Relaxed structures: R-3 Ba2BiSbO6(10-14) on P63/mmc MoSe2(0001)

2 cells of Ba2BiSbO6(10-14) on 11 of MoSe2(0001), with [20-2-1] along [5-4-10]; the film is strained by +3.8% and −2.9% in the plane and +0.0% along its normal. The learned potential PET-MAD placed the film on the substrate, for up to three pairs of terminations. DFT then relaxed up to 6 Å on each side of the interface, with the rest of the substrate held and the rest of the film rigid, and the same atoms of each slab alone.

The interface (24 Ba, 12 Bi, 44 Mo, 72 O, 12 Sb and 88 Se atoms), relaxed in r2SCAN+rVV10:
252
Lattice="-1.655 8.5995 0 -11.5849 -2.8665 0 0 0 56" pbc="T T F"
Se -9.925 -1.911 6.634
Se -11.58 0.955 6.634
Se -8.27 0.955 6.634
Se -4.96 0.955 6.634
Se -1.65 0.955 6.634
Se -9.925 3.822 6.634
Se -6.615 3.822 6.634
Se -3.305 3.822 6.634
Se -8.27 6.688 6.634
Se -4.96 6.688 6.634
Se -1.65 6.688 6.634
Mo -11.582 -0.956 8.289
Mo -8.272 -0.956 8.289
Mo -4.962 -0.956 8.289
Mo -9.927 1.91 8.289
Mo -6.617 1.91 8.289
Mo -3.307 1.91 8.289
Mo -11.582 4.777 8.289
Mo -8.272 4.777 8.289
Mo -4.962 4.777 8.289
Mo -1.652 4.777 8.289
Mo -3.307 7.643 8.289
Se -9.928 -1.912 9.938
Se -11.582 0.954 9.938
Se -8.273 0.954 9.938
Se -4.963 0.954 9.938
Se -1.653 0.954 9.938
Se -9.928 3.821 9.938
Se -6.617 3.821 9.938
Se -3.308 3.821 9.938
Se -8.273 6.687 9.938
Se -4.963 6.687 9.938
Se -1.653 6.687 9.938
Se -11.585 -0.955 13.222
Se -8.275 -0.956 13.222
Se -4.965 -0.955 13.222
Se -9.93 1.911 13.222
Se -6.62 1.911 13.222
Se -3.31 1.911 13.222
Se -11.585 4.777 13.222
Se -8.275 4.778 13.222
Se -4.965 4.777 13.222
Se -1.655 4.777 13.222
Se -3.31 7.644 13.222
Mo -9.93 -1.911 14.882
Mo -11.585 0.956 14.882
Mo -8.275 0.956 14.882
Mo -4.965 0.956 14.882
Mo -1.655 0.956 14.882
Mo -9.93 3.822 14.882
Mo -6.62 3.822 14.882
Mo -3.31 3.822 14.882
Mo -8.275 6.689 14.882
Mo -4.965 6.689 14.882
Mo -1.655 6.689 14.882
Se -11.585 -0.955 16.541
Se -8.275 -0.956 16.541
Se -4.965 -0.955 16.541
Se -9.93 1.911 16.541
Se -6.62 1.911 16.541
Se -3.31 1.911 16.541
Se -11.585 4.777 16.541
Se -8.275 4.778 16.541
Se -4.965 4.777 16.541
Se -1.655 4.777 16.541
Se -3.31 7.644 16.541
Se -9.93 -1.911 19.785
Se -11.585 0.956 19.785
Se -8.275 0.956 19.785
Se -4.965 0.956 19.785
Se -1.655 0.956 19.785
Se -9.93 3.822 19.785
Se -6.62 3.822 19.785
Se -3.31 3.822 19.785
Se -8.275 6.689 19.785
Se -4.965 6.689 19.785
Se -1.655 6.689 19.785
Mo -11.585 -0.955 21.445
Mo -8.275 -0.956 21.445
Mo -4.965 -0.955 21.445
Mo -9.93 1.911 21.445
Mo -6.62 1.911 21.445
Mo -3.31 1.911 21.445
Mo -11.585 4.777 21.445
Mo -8.275 4.778 21.445
Mo -4.965 4.777 21.445
Mo -1.655 4.777 21.445
Mo -3.31 7.644 21.445
Se -9.93 -1.911 23.104
Se -11.585 0.956 23.104
Se -8.275 0.956 23.104
Se -4.965 0.956 23.104
Se -1.655 0.956 23.104
Se -9.93 3.822 23.104
Se -6.62 3.822 23.104
Se -3.31 3.822 23.104
Se -8.275 6.689 23.104
Se -4.965 6.689 23.104
Se -1.655 6.689 23.104
Se -8.249 -0.946 26.342
Se -9.92 1.937 26.349
Se -6.583 1.936 26.341
Se -1.628 4.78 26.341
Se -3.285 7.665 26.346
Se -11.559 -0.939 26.365
Se -4.941 -0.94 26.36
Se -3.282 1.918 26.361
Se -11.548 4.801 26.352
Se -8.248 4.794 26.362
Se -4.945 4.798 26.356
Mo -9.899 -1.889 28.017
Mo -11.566 0.974 28.02
Mo -8.248 0.979 27.974
Mo -4.946 0.971 28.014
Mo -1.623 0.966 28.02
Mo -9.902 3.841 28.018
Mo -6.595 3.836 28.018
Mo -3.286 3.841 28.002
Mo -8.253 6.707 28.015
Mo -4.933 6.708 28.013
Mo -1.625 6.695 27.985
Se -8.246 -0.904 29.646
Se -3.257 7.642 29.646
Se -11.553 -0.936 29.683
Se -4.939 -0.941 29.675
Se -9.892 1.92 29.664
Se -6.614 1.917 29.655
Se -3.285 1.931 29.669
Se -11.57 4.791 29.664
Se -8.245 4.794 29.68
Se -4.936 4.796 29.667
Se -1.643 4.798 29.658
O -2.864 -0.585 32.335
O -11.757 1.68 32.293
O -6.004 3.239 32.3
O -10.288 6.446 32.33
Bi -1.044 -0.18 33.155
Ba -10.017 -0.143 33.212
Ba -4.291 1.313 33.222
Bi -8.482 6.871 33.158
Ba -10.926 4.16 33.287
Ba -5.071 5.658 33.292
O -7.071 0.806 33.38
O -1.28 2.193 33.435
Sb -7.382 2.772 33.511
Sb -1.583 4.184 33.504
O -2.153 6.118 33.538
O -7.968 4.708 33.623
O -9.192 2.331 34.091
O -3.394 3.756 34.084
O -10.592 -2.339 34.773
O -4.8 -0.915 34.775
O -7.712 -1.823 35.119
O -1.913 -0.409 35.116
O -12.17 1.516 35.164
O -6.378 2.949 35.171
O -10.741 4.375 36.22
O -4.938 5.809 36.219
Sb -9.356 -2.216 36.266
Sb -3.563 -0.781 36.266
Ba -6.866 0.544 36.288
Bi -10.205 2.022 36.317
Ba -1.072 1.984 36.3
Bi -4.416 3.456 36.316
O -9.577 -0.186 36.38
O -3.785 1.246 36.377
Ba -7.726 5.023 36.381
Ba -1.937 6.452 36.365
O -10.874 -2.383 37.547
O -5.081 -0.95 37.547
O -8.506 2.709 37.743
O -2.714 4.143 37.743
O -9.769 6.418 37.852
O -3.977 7.851 37.852
O -11.531 1.474 38.044
O -5.739 2.907 38.044
Bi -6.442 -1.547 39.298
Ba -9.769 -0.143 39.298
Bi -0.65 -0.114 39.298
O -7.134 0.725 39.26
Ba -3.976 1.29 39.298
O -1.342 2.159 39.26
Sb -7.269 2.753 39.298
Ba -10.562 4.215 39.299
Sb -1.477 4.186 39.298
O -7.401 4.781 39.337
Ba -4.77 5.649 39.299
O -1.608 6.214 39.337
O -8.798 2.597 40.554
O -3.005 4.03 40.554
O -10.568 -2.344 40.749
O -4.775 -0.911 40.749
O -11.831 1.365 40.858
O -6.038 2.798 40.858
O -9.456 6.454 41.051
O -3.663 7.887 41.051
Sb -9.331 -2.3 42.305
Sb -3.538 -0.867 42.305
O -9.462 -0.272 42.343
Ba -6.832 0.596 42.306
O -3.67 1.161 42.343
Bi -10.159 1.999 42.305
Ba -1.039 2.029 42.306
Bi -4.367 3.433 42.305
O -10.851 4.272 42.267
Ba -7.693 4.837 42.305
O -5.058 5.705 42.267
Ba -1.9 6.27 42.305
O -10.86 -2.457 43.561
O -5.067 -1.023 43.561
O -8.492 2.636 43.756
O -2.7 4.069 43.756
O -9.755 6.345 43.865
O -3.962 7.778 43.865
O -11.517 1.4 44.058
O -5.725 2.834 44.058
O -7.03 0.642 45.223
O -1.238 2.075 45.223
Ba -10.533 4.026 45.232
Ba -4.741 5.46 45.232
Bi -6.398 -1.576 45.299
Ba -9.734 -0.095 45.316
Bi -0.605 -0.142 45.299
Ba -3.942 1.338 45.316
Sb -7.249 2.666 45.341
Sb -1.456 4.099 45.341
O -7.509 4.675 45.385
O -1.716 6.109 45.385
O -10.206 -2.5 46.437
O -4.413 -1.066 46.437
O -8.898 2.282 46.483
O -3.106 3.715 46.483
O -11.821 1.351 46.845
O -6.028 2.784 46.845
O -9.061 6.716 47.546
O -3.269 8.149 47.546
O -10.29 4.344 48.027
O -4.498 5.777 48.027
Sb -10.882 6.283 48.113
Sb -5.089 7.716 48.113
O -9.518 -0.335 48.189
O -3.726 1.099 48.189
Ba -7.349 4.85 48.325
Ba -1.556 6.284 48.325
Ba -6.545 0.589 48.393
Ba -0.753 2.022 48.393
Bi -9.755 2.127 48.465
Bi -3.962 3.56 48.465
O -7.968 2.528 49.336
O -2.175 3.961 49.336
O -12.272 5.872 49.331
O -6.48 7.305 49.331

The strained slab of R-3 Ba2BiSbO6(10-14) alone (24 Ba, 12 Bi, 72 O and 12 Sb atoms), relaxed in r2SCAN+rVV10:
120
Lattice="-1.655 8.5995 0 -11.5849 -2.8665 0 0 0 30.24" pbc="T T F"
O -8.609 -2.057 6.609
O -2.817 -0.621 6.609
O -11.764 1.74 6.587
O -5.972 3.176 6.587
Bi -6.819 -1.657 7.467
Bi -1.027 -0.219 7.467
Ba -4.238 1.314 7.55
Ba -10.028 -0.119 7.551
Ba -10.878 4.216 7.611
Ba -5.082 5.651 7.611
O -7.05 0.798 7.755
O -1.256 2.229 7.755
Sb -7.346 2.783 7.82
Sb -1.553 4.215 7.82
O -7.921 4.725 7.902
O -2.129 6.157 7.901
O -9.165 2.355 8.386
O -3.371 3.786 8.386
O -10.555 -2.335 9.09
O -4.763 -0.901 9.09
O -7.685 -1.821 9.434
O -1.893 -0.388 9.434
O -12.143 1.536 9.486
O -6.351 2.97 9.487
O -10.708 4.387 10.538
O -4.915 5.82 10.537
Sb -9.328 -2.202 10.585
Sb -3.536 -0.769 10.585
Ba -6.839 0.562 10.609
Bi -10.182 2.04 10.636
Ba -1.046 1.996 10.61
Bi -4.389 3.472 10.636
O -9.553 -0.175 10.69
O -3.761 1.259 10.691
Ba -7.702 5.037 10.687
Ba -1.91 6.47 10.687
O -10.846 -2.369 11.864
O -5.054 -0.936 11.864
O -8.479 2.723 12.06
O -2.687 4.157 12.06
O -9.742 6.432 12.169
O -3.949 7.865 12.169
O -11.504 1.488 12.362
O -5.712 2.921 12.362
Bi -6.415 -1.533 13.616
Ba -9.741 -0.129 13.615
Bi -0.623 -0.1 13.616
O -7.107 0.739 13.577
Ba -3.949 1.304 13.615
O -1.315 2.173 13.577
Sb -7.242 2.767 13.616
Ba -10.535 4.23 13.616
Sb -1.45 4.2 13.616
Ba -4.743 5.663 13.616
O -7.373 4.795 13.654
O -1.581 6.228 13.654
O -8.771 2.611 14.871
O -2.978 4.044 14.871
O -10.541 -2.33 15.067
O -4.748 -0.897 15.067
O -11.803 1.379 15.176
O -6.011 2.812 15.176
O -9.428 6.468 15.368
O -3.636 7.901 15.368
Sb -9.304 -2.286 16.623
Sb -3.511 -0.853 16.623
Ba -6.805 0.61 16.623
Bi -10.132 2.013 16.622
Ba -1.012 2.043 16.623
Bi -4.339 3.447 16.622
O -10.824 4.286 16.584
Ba -7.666 4.851 16.622
O -5.031 5.719 16.584
Ba -1.873 6.284 16.622
O -9.435 -0.258 16.661
O -3.643 1.175 16.661
O -10.832 -2.442 17.878
O -5.04 -1.009 17.878
O -8.465 2.65 18.074
O -2.672 4.083 18.074
O -9.728 6.359 18.183
O -3.935 7.792 18.183
O -11.49 1.414 18.375
O -5.698 2.848 18.375
O -7.003 0.656 19.54
O -1.21 2.089 19.54
Ba -10.506 4.04 19.549
Ba -4.713 5.473 19.549
Bi -6.371 -1.562 19.616
Ba -9.707 -0.081 19.634
Bi -0.578 -0.128 19.616
Ba -3.915 1.352 19.634
Sb -7.221 2.679 19.659
Sb -1.429 4.113 19.659
O -7.482 4.689 19.702
O -1.689 6.123 19.702
O -10.178 -2.486 20.754
O -4.386 -1.052 20.754
O -8.871 2.296 20.801
O -3.079 3.729 20.801
O -11.793 1.365 21.162
O -6.001 2.798 21.162
O -9.034 6.73 21.863
O -3.242 8.163 21.863
O -10.263 4.358 22.344
O -4.47 5.791 22.344
Sb -10.854 6.297 22.43
Sb -5.062 7.73 22.43
O -9.491 -0.321 22.507
O -3.698 1.113 22.507
Ba -7.321 4.864 22.642
Ba -1.529 6.298 22.642
Ba -6.518 0.603 22.711
Ba -0.726 2.037 22.711
Bi -9.727 2.141 22.783
Bi -3.935 3.574 22.783
O -12.245 5.886 23.649
O -6.453 7.319 23.649
O -7.94 2.542 23.654
O -2.148 3.975 23.654

The interface (24 Ba, 12 Bi, 44 Mo, 72 O, 12 Sb and 88 Se atoms), relaxed in r2SCAN+rVV10:
252
Lattice="-1.655 8.5995 0 -11.5849 -2.8665 0 0 0 56" pbc="T T F"
Se -9.925 -1.911 6.569
Se -11.58 0.955 6.569
Se -8.27 0.955 6.569
Se -4.96 0.955 6.569
Se -1.65 0.955 6.569
Se -9.925 3.822 6.569
Se -6.615 3.822 6.569
Se -3.305 3.822 6.569
Se -8.27 6.688 6.569
Se -4.96 6.688 6.569
Se -1.65 6.688 6.569
Mo -11.582 -0.956 8.224
Mo -8.272 -0.956 8.224
Mo -4.962 -0.956 8.224
Mo -9.927 1.91 8.224
Mo -6.617 1.91 8.224
Mo -3.307 1.91 8.224
Mo -11.582 4.777 8.224
Mo -8.272 4.777 8.224
Mo -4.962 4.777 8.224
Mo -1.652 4.777 8.224
Mo -3.307 7.643 8.224
Se -9.928 -1.912 9.873
Se -11.582 0.954 9.873
Se -8.273 0.954 9.873
Se -4.963 0.954 9.873
Se -1.653 0.954 9.873
Se -9.928 3.821 9.873
Se -6.617 3.821 9.873
Se -3.308 3.821 9.873
Se -8.273 6.687 9.873
Se -4.963 6.687 9.873
Se -1.653 6.687 9.873
Se -11.585 -0.955 13.158
Se -8.275 -0.956 13.158
Se -4.965 -0.955 13.158
Se -9.93 1.911 13.158
Se -6.62 1.911 13.158
Se -3.31 1.911 13.158
Se -11.585 4.777 13.158
Se -8.275 4.778 13.158
Se -4.965 4.777 13.158
Se -1.655 4.777 13.158
Se -3.31 7.644 13.158
Mo -9.93 -1.911 14.817
Mo -11.585 0.956 14.817
Mo -8.275 0.956 14.817
Mo -4.965 0.956 14.817
Mo -1.655 0.956 14.817
Mo -9.93 3.822 14.817
Mo -6.62 3.822 14.817
Mo -3.31 3.822 14.817
Mo -8.275 6.689 14.817
Mo -4.965 6.689 14.817
Mo -1.655 6.689 14.817
Se -11.585 -0.955 16.476
Se -8.275 -0.956 16.476
Se -4.965 -0.955 16.476
Se -9.93 1.911 16.476
Se -6.62 1.911 16.476
Se -3.31 1.911 16.476
Se -11.585 4.777 16.476
Se -8.275 4.778 16.476
Se -4.965 4.777 16.476
Se -1.655 4.777 16.476
Se -3.31 7.644 16.476
Se -9.93 -1.911 19.72
Se -11.585 0.956 19.72
Se -8.275 0.956 19.72
Se -4.965 0.956 19.72
Se -1.655 0.956 19.72
Se -9.93 3.822 19.72
Se -6.62 3.822 19.72
Se -3.31 3.822 19.72
Se -8.275 6.689 19.72
Se -4.965 6.689 19.72
Se -1.655 6.689 19.72
Mo -11.585 -0.955 21.38
Mo -8.275 -0.956 21.38
Mo -4.965 -0.955 21.38
Mo -9.93 1.911 21.38
Mo -6.62 1.911 21.38
Mo -3.31 1.911 21.38
Mo -11.585 4.777 21.38
Mo -8.275 4.778 21.38
Mo -4.965 4.777 21.38
Mo -1.655 4.777 21.38
Mo -3.31 7.644 21.38
Se -9.93 -1.911 23.039
Se -11.585 0.956 23.039
Se -8.275 0.956 23.039
Se -4.965 0.956 23.039
Se -1.655 0.956 23.039
Se -9.93 3.822 23.039
Se -6.62 3.822 23.039
Se -3.31 3.822 23.039
Se -8.275 6.689 23.039
Se -4.965 6.689 23.039
Se -1.655 6.689 23.039
Se -11.548 -0.94 26.299
Se -8.248 -0.948 26.312
Se -4.944 -0.944 26.307
Se -9.904 1.912 26.291
Se -6.597 1.919 26.31
Se -3.287 1.924 26.293
Se -11.576 4.795 26.298
Se -8.239 4.794 26.29
Se -4.939 4.78 26.311
Se -1.628 4.787 26.313
Se -3.285 7.637 26.291
Mo -1.625 0.954 27.931
Mo -9.904 3.837 27.924
Mo -9.905 -1.9 27.966
Mo -11.556 0.967 27.966
Mo -8.254 0.965 27.964
Mo -4.935 0.968 27.963
Mo -6.602 3.83 27.965
Mo -3.279 3.826 27.967
Mo -8.248 6.693 27.968
Mo -4.942 6.699 27.956
Mo -1.636 6.699 27.97
Se -11.572 -0.952 29.613
Se -8.247 -0.949 29.628
Se -4.936 -0.943 29.62
Se -6.595 1.918 29.625
Se -3.256 1.903 29.591
Se -9.903 1.952 29.598
Se -11.549 4.78 29.613
Se -8.27 4.775 29.604
Se -4.94 4.788 29.621
Se -1.623 4.789 29.631
Se -3.296 7.657 29.608
O -10.291 0.584 32.24
O -7.582 5.996 32.237
O -1.764 7.282 32.217
O -4.529 2.154 32.258
Bi -8.476 1.018 33.043
Bi -2.697 2.566 33.046
Ba -11.629 2.612 33.229
Ba -5.898 4.078 33.237
Ba -10.893 -1.693 33.261
Ba -5.042 -0.187 33.287
O -8.691 3.561 33.305
O -2.917 4.937 33.372
Sb -8.981 5.528 33.428
Sb -3.184 6.934 33.423
O -7.904 -1.125 33.548
O -2.078 0.28 33.461
O -10.785 5.111 34.04
O -4.986 6.542 34.048
O -9.413 0.944 34.943
O -6.513 1.83 34.928
O -3.605 2.325 34.946
O -0.723 3.278 34.924
O -7.957 5.685 35.074
O -2.155 7.114 35.063
O -10.693 -1.427 36.25
Ba -7.677 -0.843 36.311
O -4.896 0.001 36.26
Sb -10.921 0.582 36.271
Ba -1.887 0.586 36.293
Sb -5.128 2.014 36.273
O -11.175 2.621 36.326
Ba -8.435 3.257 36.251
O -5.379 4.049 36.316
Ba -2.643 4.696 36.265
Bi -11.851 4.788 36.312
Bi -6.062 6.224 36.315
O -9.407 0.711 37.55
O -3.614 2.144 37.55
O -7.637 5.651 37.746
O -1.844 7.085 37.746
O -12.166 0.509 37.855
O -6.374 1.943 37.855
O -10.404 5.454 38.048
O -4.612 6.887 38.048
Ba -10.512 -1.529 39.301
O -7.354 -0.964 39.263
Ba -4.719 -0.096 39.301
O -1.561 0.469 39.263
Bi -8.045 1.308 39.302
Ba -11.373 2.712 39.302
Bi -2.253 2.741 39.302
O -8.742 3.58 39.34
Ba -5.58 4.145 39.302
O -2.95 5.013 39.34
Sb -8.874 5.608 39.302
Sb -3.081 7.041 39.302
O -7.345 5.764 40.557
O -1.553 7.197 40.557
O -9.712 0.672 40.753
O -3.92 2.105 40.753
O -10.105 5.563 40.862
O -4.312 6.996 40.862
O -6.687 1.907 41.054
O -0.895 3.34 41.054
O -10.818 -1.4 42.347
Ba -7.656 -0.835 42.309
O -5.026 0.033 42.347
Sb -10.95 0.628 42.309
Ba -1.864 0.599 42.309
Sb -5.157 2.061 42.309
O -11.085 2.655 42.27
Ba -8.45 3.524 42.308
O -5.292 4.089 42.27
Bi -11.776 4.928 42.309
Ba -2.658 4.957 42.308
Bi -5.984 6.361 42.309
O -9.421 0.784 43.564
O -3.628 2.217 43.564
O -7.651 5.725 43.76
O -1.858 7.158 43.76
O -12.18 0.583 43.869
O -6.388 2.016 43.869
O -10.418 5.527 44.061
O -4.626 6.96 44.061
Ba -10.489 -1.506 45.313
Ba -4.697 -0.073 45.313
Bi -7.977 1.442 45.313
Bi -2.185 2.876 45.313
O -8.667 3.618 45.281
O -2.874 5.051 45.281
Sb -8.904 5.654 45.343
Sb -3.112 7.087 45.343
O -7.467 -0.933 45.36
O -1.674 0.5 45.36
Ba -11.391 2.985 45.363
Ba -5.598 4.419 45.363
O -11.861 0.567 46.547
O -6.069 2 46.547
O -10.43 5.329 46.663
O -7.535 5.814 46.708
O -4.637 6.762 46.663
O -1.743 7.248 46.708
O -9.029 1.115 47.584
O -3.237 2.549 47.584
O -10.284 -1.233 48.111
O -4.492 0.201 48.111
Sb -10.844 0.723 48.2
Sb -5.051 2.156 48.2
O -11.094 2.716 48.264
O -5.302 4.149 48.264
Ba -7.29 -0.716 48.35
Ba -1.497 0.718 48.35
Ba -8.159 3.609 48.389
Ba -2.367 5.042 48.389
Bi -11.327 5.161 48.583
Bi -5.534 6.594 48.583
O -6.457 1.763 49.41
O -0.665 3.196 49.41
O -9.53 5.578 49.421
O -3.738 7.011 49.421

The strained slab of R-3 Ba2BiSbO6(10-14) alone (24 Ba, 12 Bi, 72 O and 12 Sb atoms), relaxed in r2SCAN+rVV10:
120
Lattice="-1.655 8.5995 0 -11.5849 -2.8665 0 0 0 30.24" pbc="T T F"
O -10.291 0.667 6.521
O -4.498 2.099 6.521
O -7.588 5.892 6.511
O -1.795 7.326 6.511
Bi -8.492 1.077 7.351
Bi -2.699 2.509 7.351
Ba -10.871 -1.646 7.588
Ba -5.079 -0.213 7.588
Ba -11.662 2.625 7.557
Ba -5.868 4.059 7.558
O -8.705 3.523 7.693
O -2.913 4.957 7.693
Sb -8.975 5.515 7.735
Sb -3.182 6.948 7.735
O -7.865 -1.126 7.819
O -2.072 0.308 7.819
O -10.789 5.125 8.334
O -4.997 6.559 8.334
O -6.511 1.831 9.239
O -0.719 3.264 9.239
O -9.412 0.904 9.252
O -3.62 2.338 9.252
O -7.945 5.688 9.38
O -2.153 7.122 9.38
O -10.691 -1.433 10.571
Ba -7.679 -0.846 10.61
O -4.899 0 10.571
Sb -10.92 0.579 10.587
Ba -1.886 0.588 10.61
Sb -5.128 2.013 10.587
O -11.173 2.616 10.628
Ba -8.435 3.258 10.566
O -5.381 4.049 10.628
Ba -2.643 4.691 10.566
Bi -11.854 4.79 10.627
Bi -6.062 6.224 10.627
O -9.404 0.712 11.864
O -3.612 2.145 11.864
O -7.634 5.652 12.06
O -1.842 7.085 12.06
O -12.164 0.51 12.169
O -6.371 1.944 12.169
O -10.402 5.455 12.361
O -4.609 6.888 12.361
Ba -10.509 -1.528 13.615
O -7.351 -0.963 13.577
Ba -4.717 -0.095 13.615
O -1.559 0.47 13.577
Bi -8.043 1.309 13.615
Ba -11.37 2.713 13.616
Bi -2.251 2.742 13.615
Ba -5.578 4.146 13.616
Sb -8.871 5.609 13.616
Sb -3.079 7.042 13.616
O -8.74 3.581 13.654
O -2.947 5.014 13.654
O -7.343 5.765 14.871
O -1.55 7.198 14.871
O -9.71 0.672 15.067
O -3.918 2.106 15.067
O -10.102 5.564 15.176
O -4.31 6.997 15.176
O -6.685 1.908 15.368
O -0.892 3.341 15.368
Ba -7.654 -0.834 16.623
Sb -10.947 0.629 16.622
Ba -1.861 0.6 16.623
Sb -5.155 2.062 16.622
O -11.082 2.656 16.584
Ba -8.448 3.525 16.622
O -5.29 4.09 16.584
Bi -11.774 4.929 16.622
Ba -2.655 4.958 16.622
Bi -5.981 6.362 16.622
O -10.816 -1.399 16.661
O -5.023 0.034 16.661
O -9.418 0.785 17.878
O -3.626 2.218 17.878
O -7.648 5.726 18.073
O -1.856 7.159 18.073
O -12.178 0.584 18.182
O -6.386 2.017 18.182
O -10.416 5.528 18.375
O -4.623 6.961 18.375
Ba -10.487 -1.505 19.626
Ba -4.694 -0.072 19.626
Bi -7.975 1.443 19.626
Bi -2.182 2.877 19.626
O -8.664 3.619 19.595
O -2.872 5.052 19.595
O -7.464 -0.932 19.673
O -1.672 0.501 19.673
Ba -11.388 2.986 19.676
Ba -5.596 4.42 19.676
Sb -8.902 5.655 19.657
Sb -3.109 7.088 19.657
O -11.859 0.568 20.861
O -6.067 2.001 20.861
O -10.427 5.33 20.976
O -7.533 5.815 21.021
O -4.635 6.763 20.976
O -1.74 7.248 21.021
O -9.027 1.116 21.898
O -3.234 2.55 21.898
O -10.282 -1.232 22.425
O -4.49 0.202 22.425
Sb -10.841 0.724 22.514
Sb -5.049 2.157 22.514
O -11.092 2.717 22.577
O -5.299 4.15 22.577
Ba -7.287 -0.715 22.664
Ba -1.495 0.719 22.664
Ba -8.157 3.61 22.703
Ba -2.364 5.043 22.703
Bi -11.324 5.162 22.897
Bi -5.532 6.595 22.897
O -6.455 1.764 23.724
O -0.662 3.197 23.724
O -9.528 5.579 23.734
O -3.736 7.012 23.734
